Relaxed structures from a DFT study of interstitial H in a stack of amorphous Al2O3 between Ru(0001) electrodes

They can include metastable forms and reference structures, such as a clean host or a free molecule. Learned potentials proposed many of the starting structures, and made any amorphous part.

A periodic cell (Al56HO84Ru75), relaxed in r2SCAN:
216
Lattice="9.7515 0 0 0.3751 9.7442 0 0.039 -0.5959 27.3026" pbc="T T T"
Ru 3.325 0.418 0.034
Ru 8.561 1.709 0.018
Ru 1.42 2.369 0.043
Ru 3.997 2.967 0.024
Ru 9.338 4.274 0.015
Ru 4.761 5.56 -0.001
Ru 0.322 6.85 0.037
Ru 2.937 7.563 0.008
Ru 5.51 8.219 0.048
Ru 5.94 1.039 0.064
Ru 2.132 5.007 0.052
Ru 8.167 3.215 2.05
Ru 6.306 5.174 2.033
Ru 4.796 -0.036 2.078
Ru 7.435 0.613 2.079
Ru 0.294 1.255 2.065
Ru 2.924 1.929 2.12
Ru 5.54 2.59 2.084
Ru 1.021 3.857 2.134
Ru 3.668 4.505 2.099
Ru 8.927 5.818 2.085
Ru 1.796 6.481 2.085
Ru 4.41 7.099 2.079
Ru 7.057 7.766 2.054
Ru 9.683 8.41 2.069
Ru 2.539 9.072 2.059
Ru 3.289 0.405 4.224
Ru 5.931 1.066 4.222
Ru 8.555 1.707 4.213
Ru 1.43 2.342 4.248
Ru 4.054 3.004 4.226
Ru 6.677 3.658 4.207
Ru 9.289 4.304 4.227
Ru 2.173 4.951 4.235
Ru 4.808 5.605 4.21
Ru 7.421 6.256 4.224
Ru 0.279 6.906 4.233
Ru 2.928 7.569 4.213
Ru 5.55 8.199 4.212
Ru 8.187 8.853 4.22
Ru 1.048 9.498 4.238
Ru 4.791 -0.031 6.323
Ru 5.573 2.568 6.348
Ru 6.295 5.16 6.342
Ru 1.783 6.478 6.344
Ru 7.417 0.634 6.362
Ru 0.288 1.272 6.388
Ru 2.923 1.914 6.402
Ru 8.185 3.219 6.387
Ru 1.029 3.864 6.393
Ru 3.671 4.526 6.362
Ru 8.923 5.803 6.371
Ru 4.427 7.102 6.367
Ru 7.038 7.75 6.391
Ru 9.674 8.411 6.391
Ru 2.537 9.076 6.392
Ru 3.313 0.389 8.441
Ru 5.87 1.016 8.407
Ru 8.558 1.642 8.444
Ru 4.058 3.029 8.399
Ru 6.649 3.648 8.405
Ru 2.203 4.964 8.423
Ru 4.792 5.63 8.412
Ru 7.432 6.255 8.43
Ru 2.893 7.508 8.425
Ru 5.519 8.206 8.435
Ru 8.171 8.83 8.411
Ru 1.084 9.496 8.441
Ru 1.451 2.336 8.463
Ru 9.322 4.326 8.472
Ru 10.035 6.886 8.473
H 1.418 7.95 9.536
O 4.766 -0.041 9.941
O 6.252 3.403 10.295
O 8.652 1.111 10.479
Al 2.693 4.001 10.667
Al 7.832 7.193 10.807
O 1.57 2.499 11.045
Al 9.539 2.476 11.106
O 8.929 4.175 11.108
O 7.299 8.79 11.328
Al 7.109 4.42 11.379
O 6.59 6.113 11.644
Al 5.265 -0.073 11.658
O 3.993 3.63 11.893
Al 7.893 0.471 11.975
O 1.87 5.036 11.95
O 9.088 6.758 12.149
Al 9.906 5.198 12.211
O 6.331 1.201 12.353
O 3.94 1.055 12.454
Al 2.352 1.796 12.465
O 9.128 1.936 12.776
Al 5.327 2.642 12.765
O 4.943 8.442 12.767
O 6.895 3.633 12.931
Al 5.694 6.836 13.012
O 1.629 0.352 13.195
Al 3.107 4.567 13.242
O 9.013 9.228 13.292
O 4.283 5.931 13.473
Al 8.749 7.564 13.734
Al 3.679 9.444 13.68
O 2.362 2.926 13.791
O 9.471 4.482 13.798
Al 9.747 0.657 14.02
Al 8.173 3.196 14.166
O 7.046 7.198 14.221
O 4.852 3.174 14.427
O 2.337 5.243 14.746
O 9.995 6.99 14.893
O 3.294 8.164 14.933
O 8.545 1.625 15.103
Al 0.629 5.213 15.142
O 3.688 0.728 15.188
Al 3.332 2.496 15.249
Al 3.632 6.394 15.192
O 0.562 -0.153 15.553
O 7.352 4.01 15.602
O 5.271 5.942 15.826
Al 5.559 4.132 15.886
Al 6.645 7.299 16.006
Al 1.196 7.902 16.113
O 1.873 2.315 16.416
O 7.952 8.645 16.422
Al 3.848 9.19 16.371
Al 7.744 0.695 16.466
O 3.956 3.561 16.621
O 9.787 4.756 16.645
O 2.568 6.808 16.749
O 6.236 1.416 16.84
Al 0.89 0.978 16.867
O 5.307 8.347 16.877
Al 8.134 4.585 17.155
O 7.522 6.345 17.343
O 2.134 -0.189 17.592
O 0.456 8.007 17.73
O 9.085 1.179 17.751
Al 2.677 3.091 17.81
O 6.179 3.986 17.81
Al 8.513 7.67 18.119
Al 5.637 2.273 18.169
Al 2.976 6.257 18.346
Al 5.641 7.88 18.547
O 3.906 1.967 18.649
O 4.72 6.356 18.604
O 8.63 3.939 18.837
O 2.543 4.64 18.812
O 1.247 2.555 19.001
O 7.221 8.571 19.024
Al 1.533 8.75 18.985
Al 9.223 2.256 19.213
Al 5.624 4.987 19.161
O 6.616 1.665 19.614
O 2.545 7.425 19.577
O 4.901 8.912 19.737
O 9.037 6.794 19.773
Al 1.658 3.876 20.14
O 10.041 9.157 20.149
Al 8.508 5.132 20.234
O 6.743 5.857 20.177
Al 6.124 0.006 20.271
Al 3.414 1.465 20.264
O 5.02 3.833 20.275
O 2.237 0.153 20.469
Al 3.574 8.232 20.816
Al 6.253 2.871 20.936
O 9.412 1.82 21.035
Al 8.89 8.066 21.066
O 2.69 2.874 21.153
O 7.769 3.804 21.201
O 0.521 4.752 21.16
O 4.811 1.011 21.296
O 7.257 -0.43 21.574
Al 0.71 0.365 21.552
O 4.871 7.299 21.81
Al 6.292 6.217 21.854
O 7.952 6.779 22.292
O 2.581 8.073 22.314
Al 8.417 2.604 22.366
O 6.486 2.364 22.609
O 9.879 8.797 22.581
Al 2.64 2.723 22.888
O 1.64 1.272 23.013
Al 0.588 4.796 22.951
Al 5.019 0.938 23.066
O 5.945 5.059 23.14
Al 7.936 -0.164 23.337
Al 4.114 7.745 23.409
O 4.202 2.435 23.587
O 9.103 3.759 23.57
O 2.135 4.24 23.584
Al 1.441 7.77 23.647
O 3.772 -0.223 23.731
O 8.657 1.391 23.705
O 0.394 6.343 23.731
Al 5.647 3.449 23.888
O 6.278 0.212 23.971
Al 8.453 6.702 24.01
O 2.955 6.763 24.367
O 5.614 7.432 24.376
Al 2.267 0.406 24.456
O 8.264 8.306 24.666
Al 5.917 5.794 24.888
Al 8.547 2.679 25.005
Al 2.871 5.126 25.038
O 1.501 8.946 24.965
O 4.616 4.603 25.112
O 6.8 3.047 25.153
O 7.638 5.708 25.157
Al 6.538 8.736 25.21
O 2.795 1.359 25.824
Ru 1.096 8.875 27.229
Ru 6.707 3.036 27.272
Ru 7.516 5.682 27.292
Ru 8.243 8.293 27.29
